Relaxed surfaces of CaInCu2 (P63/mmc)

Miller indices refer to the conventional cell with roughly a = 4.6 Å, c = 8.5 Å. A slab's termination, or an adsorbate's site, needn't be the most stable one. Unless it was free, the lattice is the bulk crystal's, which may come from another functional.

A (0001) slab (2 Ca, 4 Cu and 2 In atoms), relaxed in RPBE with the first 4 atoms held:
8
Lattice="4.556 0 0 -2.278 3.9456 0 0 0 22.8831" pbc="T T F"
Ca 2.278 1.315 6.384
Cu 0 2.63 8.108
In 0 0 8.713
Cu 2.278 1.315 9.218
Ca 0 2.63 11.131
Cu 2.278 1.315 13.412
In 0 0 13.61
Cu 0 2.63 13.934

A (0001) slab with C added as an adsorbate (1 C, 6 Ca, 12 Cu and 6 In atoms), relaxed in RPBE with the first 12 atoms held:
25
Lattice="0 7.8913 0 -6.834 3.9456 0 0 0 22.8831" pbc="T T F"
Cu -4.556 2.63 6.418
Cu 0 2.63 6.418
Cu -2.278 6.576 6.418
In 0 0 6.743
In -2.278 3.946 6.743
In -4.556 7.891 6.743
Cu -2.278 1.315 6.942
Cu -4.556 5.261 6.942
Cu 0 5.261 6.942
Ca -4.556 2.63 9.218
Ca 0 2.63 9.218
Ca -2.278 6.576 9.218
Cu -0.105 5.205 11.053
Cu -4.56 5.379 11.053
Cu -2.276 1.314 11.532
In -6.754 3.9 11.504
In -2.393 3.925 11.717
In -4.595 8.001 11.717
Cu -0.033 2.667 12.15
Cu -2.326 6.586 12.15
Cu -4.599 2.655 12.782
C -6.068 3.503 13.829
Ca -0.091 5.202 14.036
Ca -4.551 5.369 14.036
Ca -1.299 0.75 14.264

A (0001) slab with C added as an adsorbate (1 C, 6 Ca, 12 Cu and 6 In atoms), relaxed in RPBE with the first 12 atoms held:
25
Lattice="0 7.8913 0 -6.834 3.9456 0 0 0 22.8831" pbc="T T F"
Cu -4.556 2.63 6.418
Cu 0 2.63 6.418
Cu -2.278 6.576 6.418
In 0 0 6.743
In -2.278 3.946 6.743
In -4.556 7.891 6.743
Cu -2.278 1.315 6.942
Cu -4.556 5.261 6.942
Cu 0 5.261 6.942
Ca -4.556 2.63 9.218
Ca 0 2.63 9.218
Ca -2.278 6.576 9.218
Cu -4.544 5.268 11.198
Cu -0.012 5.268 11.198
Cu -2.278 9.192 11.198
In -2.278 3.921 11.613
In -6.813 3.958 11.613
In -4.577 7.904 11.613
Cu -4.556 2.63 12.288
Cu 0 2.63 12.288
Cu -2.278 6.576 12.323
Ca -4.34 5.386 14.151
Ca -0.216 5.386 14.151
Ca -2.278 8.957 14.151
C -2.278 6.576 14.259
